Relaxed point defects in Mg2GeS4 (Pnma)

Each is one defect in a periodic cell, named by the atoms that it adds and removes. Nearby atoms may have rearranged, and its site needn't be the most stable one. Unless it was free, the lattice is the bulk crystal's, which may come from another functional.

One S vacancy (Ge16Mg32S63), relaxed in r2SCAN:
111
Lattice="0 -7.4634 -12.0479 0 0 -24.0959 12.8297 14.9268 12.0479" pbc="T T T"
S 0.83 -5.598 -31.61
Mg 3.447 -1.831 -30.153
S 2.146 -3.588 -28.636
Ge 1.155 -1.847 -27.643
Mg 6.385 0.042 -27.008
S 0.887 -5.598 -25.644
S 4.29 0.156 -25.575
S 1.177 -1.867 -25.454
S 7.267 1.866 -25.518
Mg 3.472 -1.794 -24.206
Ge 5.266 1.866 -24.247
Mg 0.014 -3.732 -24.098
S 2.172 -3.563 -22.617
S 2.148 -0.086 -22.602
S 8.544 3.855 -22.575
Ge 1.17 -1.846 -21.618
Mg 9.89 5.604 -21.069
Mg 2.801 1.866 -21.037
Mg 6.51 3.863 -20.976
S 4.29 0.152 -19.7
S 4.29 3.58 -19.7
S 7.641 5.669 -19.707
S 0.882 -5.598 -19.634
S 7.287 1.866 -19.629
S 10.669 7.594 -19.565
S 1.193 -1.854 -19.429
Ge 5.265 1.866 -18.657
Mg 0.012 -3.739 -18.077
Mg 3.447 -1.901 -18.105
Mg 12.803 7.447 -18.049
Ge 7.556 5.626 -17.513
S 11.633 9.329 -16.715
S 2.143 -3.619 -16.573
S 2.146 -0.144 -16.588
S 8.548 3.864 -16.575
S 5.526 5.612 -16.603
S 5.221 1.866 -16.474
S 8.552 7.342 -16.523
Ge 1.155 -1.885 -15.595
Mg 6.404 -0.007 -15.079
Mg 2.951 1.866 -15.108
Mg 6.404 3.739 -15.079
Mg 9.872 5.605 -15.03
Ge 11.685 9.329 -14.527
S 7.604 5.589 -13.713
S 0.869 -5.598 -13.596
S 4.272 0.134 -13.588
S 4.272 3.597 -13.588
S 7.289 1.866 -13.548
S 10.703 7.588 -13.543
S 10.703 11.07 -13.543
S 1.177 -1.865 -13.406
Ge 5.265 1.866 -12.603
Mg 3.472 -1.938 -12.158
Mg 0.014 0 -12.05
Mg 9.333 9.329 -12.088
Ge 7.555 5.609 -11.53
S 11.636 9.329 -10.716
S 2.148 -3.646 -10.554
S 2.172 -0.168 -10.569
S 5.533 5.652 -10.575
S 8.545 3.87 -10.543
S 8.544 7.34 -10.527
S 11.972 13.074 -10.512
S 5.223 1.866 -10.411
Ge 1.17 -1.886 -9.57
Mg 6.402 0.01 -9.055
Mg 2.957 1.866 -9.088
Mg 6.402 3.722 -9.055
Mg 9.89 5.591 -9.022
Mg 6.51 7.332 -8.928
Ge 11.688 9.329 -8.532
S 7.641 5.526 -7.659
S 4.271 0.137 -7.554
S 4.271 3.595 -7.554
S 7.289 1.866 -7.505
S 10.692 7.597 -7.537
S 10.692 11.061 -7.537
S 1.193 -1.878 -7.381
Ge 5.27 1.866 -6.546
Mg 0.012 0.007 -6.029
Mg 9.388 9.329 -6.015
Ge 7.556 5.569 -5.465
S 11.636 9.329 -4.686
S 5.526 5.583 -4.555
S 2.143 -0.113 -4.525
S 8.552 3.853 -4.475
S 8.548 7.331 -4.527
S 11.952 13.046 -4.484
S 5.236 1.866 -4.367
Mg 9.872 5.59 -2.982
Mg 3.041 1.866 -2.942
Mg 6.385 3.69 -2.912
Ge 11.681 9.329 -2.496
S 7.604 5.606 -1.665
S 4.29 3.576 -1.479
S 10.678 7.6 -1.506
S 10.678 11.059 -1.506
Mg 12.827 7.472 -0.017
Mg 9.364 9.329 0.012
Mg 12.827 11.186 -0.017
Ge 7.555 5.586 0.518
S 11.63 9.329 1.356
S 5.533 5.543 1.473
S 8.545 7.325 1.505
S 11.972 13.048 1.536
Ge 11.648 9.329 3.543
S 10.669 11.064 4.531
Mg 12.803 11.211 6.047
Mg 9.35 9.329 6.075
S 11.952 13.076 7.564
